Relaxed structures from a DFT study of the aqueous cleavage of the In-O bond of In(OH)F(H2O)-OIn(OH)2(H2O) (a cluster model of In2O3) by HCl; 3 further explicit waters, its parts already together

They can include metastable forms and fragments. Learned potentials proposed many of the starting structures.

The reactants' complex (1 Cl, 1 F, 14 H, 2 In and 9 O atoms, singlet), relaxed in B3LYP-D4 in a continuum of water:
27
pbc="F F F"
O -4.368 0.233 -0.989
In -2.371 0.59 -0.815
O -1.763 2.567 -0.642
O -0.981 -0.408 -2.011
O -1.442 -0.068 0.997
In 0.64 0.366 1.319
O 0.088 2.497 1.133
O 1.168 -1.8 1.107
F 0.541 0.331 3.365
Cl 3.808 -1.267 -0.532
O -0.502 -2.732 -0.723
O 1.187 0.483 -0.86
O 2.843 0.827 1.517
H -4.501 -0.663 -1.337
H -2.506 3.15 -0.423
H -1.154 -0.339 -2.962
H 1.976 -0.082 -1.029
H -0.655 2.609 0.427
H 0.541 -2.207 0.43
H 2.058 -1.853 0.679
H 0.827 3.061 0.852
H -0.689 -1.937 -1.292
H -0.091 -3.383 -1.312
H -1.628 -1.003 1.175
H 0.431 0.122 -1.426
H 3.18 0.692 2.419
H 3.364 0.214 0.932

The products' complex (1 Cl, 1 F, 14 H, 2 In and 9 O atoms, singlet), relaxed in B3LYP-D4 in a continuum of water:
27
pbc="F F F"
O -1.177 0.016 -2.217
In -0.74 -1.626 -1.002
O -1.278 -1.098 0.949
O -1.549 -3.445 -1.489
O 1.355 -1.464 -1.03
In 0.615 2.062 0.682
O 1.844 1.057 -0.876
O -1.07 2.026 -0.672
F -0.734 2.748 2.123
Cl 2.157 3.892 0.841
O 2.662 -1.465 1.289
O 0.72 0.257 1.848
O -2.796 1.173 1.265
H -2.076 -0.038 -2.577
H -1.529 -1.874 1.473
H -1.34 -3.653 -2.413
H 1.529 -0.314 1.691
H 1.655 0.056 -0.999
H -1.074 1.236 -1.347
H -1.863 1.841 -0.101
H 1.75 1.47 -1.75
H 2.268 -1.578 0.381
H -0.076 -0.326 1.572
H 1.741 -1.894 -1.809
H 3.54 -1.081 1.142
H -2.327 0.303 1.198
H -2.207 1.719 1.829

An intermediate (1 Cl, 1 F, 14 H, 2 In and 9 O atoms, singlet), relaxed in B3LYP-D4 in a continuum of water:
27
pbc="F F F"
O -3.904 -0.033 -0.904
In -1.887 0.147 -0.674
O -1.213 2.121 -0.643
O -0.534 -1.012 -1.751
O -1.046 -0.526 1.156
In 0.988 0.013 1.724
O 1.47 -2.183 1.572
O 0.333 2.167 1.479
F 2.95 0.569 2.052
Cl 0.387 -0.093 4.121
O 0.253 -3.245 -0.515
O 1.552 0.026 -0.456
O 1.276 2.464 -1.611
H -4.121 -0.957 -1.105
H -1.924 2.771 -0.745
H -0.622 -0.938 -2.713
H 0.874 -0.44 -1.024
H 2.42 -2.35 1.462
H 1.077 2.761 1.284
H -0.295 2.242 0.69
H 1.018 -2.612 0.778
H -0.106 -2.471 -1.031
H -0.524 -3.756 -0.241
H -1.644 -0.414 1.911
H 1.584 0.942 -0.842
H 0.307 2.425 -1.396
H 1.332 2.38 -2.575

An intermediate (1 Cl, 1 F, 14 H, 2 In and 9 O atoms, singlet), relaxed in B3LYP-D4 in a continuum of water:
27
pbc="F F F"
O 0.999 -2.606 -0.786
In -0.93 -1.887 -0.876
O -0.988 -0.771 -2.608
O -2.465 -2.996 -0.142
O -0.557 -0.181 0.496
In 1.264 1.386 -0.064
O 0.162 1.444 -1.998
O 2.325 -0.4 -0.915
F -0.101 2.849 0.601
Cl 2.995 2.943 -0.891
O 0.42 -0.918 2.762
O 1.973 0.959 1.865
O -2.409 1.641 0.676
H 1.153 -3.101 0.034
H -1.896 -0.66 -2.93
H -3.303 -2.631 -0.467
H 2.912 0.723 1.822
H -0.339 0.589 -2.26
H 1.842 -1.299 -0.837
H 2.548 -0.301 -1.855
H -0.49 2.163 -2.018
H 1.108 -0.205 2.556
H -0.31 -0.521 1.426
H -1.37 0.413 0.605
H -0.048 -0.616 3.555
H -2.85 1.71 1.536
H -1.646 2.274 0.712
